Relaxed structures: Li4CaSb2

In Li4CaSb2, every Li atom was replaced by Na, Ag or Au. Each began in the structure of Li4CaSb2, and the atoms and the lattice relaxed within its symmetry.

Li4CaSb2 (R-3m), relaxed in LDA (GPAW):
{"group": "R-3m", "cell": {"a": 4.571, "c": 23.636}, "sites": [["Ca", "3a", 0, 0, 0], ["Li", "6c", 0, 0, 0.1355], ["Li", "6c", 0, 0, 0.4222], ["Sb", "6c", 0, 0, 0.2528]]}

Li4CaSb2 (R-3m), relaxed in MS-PBEl (VASP):
{"group": "R-3m", "cell": {"a": 4.693, "c": 24.589}, "sites": [["Ca", "3a", 0, 0, 0], ["Li", "6c", 0, 0, 0.1347], ["Li", "6c", 0, 0, 0.422], ["Sb", "6c", 0, 0, 0.2515]]}

Li4CaSb2 (R-3m), relaxed in r2SCAN+rVV10 (our DFT code):
{"group": "R-3m", "cell": {"a": 4.651, "c": 24.236}, "sites": [["Ca", "3a", 0, 0, 0], ["Li", "6c", 0, 0, 0.1356], ["Li", "6c", 0, 0, 0.4214], ["Sb", "6c", 0, 0, 0.2521]]}

Na4CaSb2 (R-3m), unstable to distortion according to a learned potential, relaxed in PBEsol (our DFT code):
{"group": "R-3m", "cell": {"a": 5.184, "c": 25.263}, "sites": [["Ca", "3a", 0, 0, 0], ["Na", "6c", 0, 0, 0.1365], ["Na", "6c", 0, 0, 0.3991], ["Sb", "6c", 0, 0, 0.2626]]}

Na4CaSb2 (R-3m), unstable to distortion according to a learned potential, relaxed in MS-PBEl (VASP):
{"group": "R-3m", "cell": {"a": 5.279, "c": 25.838}, "sites": [["Ca", "3a", 0, 0, 0], ["Na", "6c", 0, 0, 0.1363], ["Na", "6c", 0, 0, 0.396], ["Sb", "6c", 0, 0, 0.2616]]}

Na4CaSb2 (R-3m), unstable to distortion according to a learned potential, relaxed in r2SCAN+rVV10 (our DFT code):
{"group": "R-3m", "cell": {"a": 5.182, "c": 25.357}, "sites": [["Ca", "3a", 0, 0, 0], ["Na", "6c", 0, 0, 0.1361], ["Na", "6c", 0, 0, 0.3976], ["Sb", "6c", 0, 0, 0.2614]]}

Ag4CaSb2 (R-3m), relaxed in MS-PBEl (VASP):
{"group": "R-3m", "cell": {"a": 4.705, "c": 24.447}, "sites": [["Ag", "6c", 0, 0, 0.142], ["Ag", "6c", 0, 0, 0.4309], ["Ca", "3a", 0, 0, 0], ["Sb", "6c", 0, 0, 0.2573]]}

Ag4CaSb2 (R-3m), relaxed in r2SCAN+rVV10 (our DFT code):
{"group": "R-3m", "cell": {"a": 4.689, "c": 24.137}, "sites": [["Ag", "6c", 0, 0, 0.1431], ["Ag", "6c", 0, 0, 0.435], ["Ca", "3a", 0, 0, 0], ["Sb", "6c", 0, 0, 0.2603]]}

Au4CaSb2 (R-3m), unstable to distortion according to a learned potential, relaxed in LDA (GPAW):
{"group": "R-3m", "cell": {"a": 4.63, "c": 23.689}, "sites": [["Au", "6c", 0, 0, 0.1429], ["Au", "6c", 0, 0, 0.4164], ["Ca", "3a", 0, 0, 0], ["Sb", "6c", 0, 0, 0.258]]}

Au4CaSb2 (R-3m), unstable to distortion according to a learned potential, relaxed in MS-PBEl (VASP):
{"group": "R-3m", "cell": {"a": 4.653, "c": 25.453}, "sites": [["Au", "6c", 0, 0, 0.1398], ["Au", "6c", 0, 0, 0.4054], ["Ca", "3a", 0, 0, 0], ["Sb", "6c", 0, 0, 0.2468]]}

Au4CaSb2 (R-3m), unstable to distortion according to a learned potential, relaxed in r2SCAN+rVV10 (our DFT code):
{"group": "R-3m", "cell": {"a": 4.677, "c": 24.408}, "sites": [["Au", "6c", 0, 0, 0.1447], ["Au", "6c", 0, 0, 0.4139], ["Ca", "3a", 0, 0, 0], ["Sb", "6c", 0, 0, 0.2563]]}
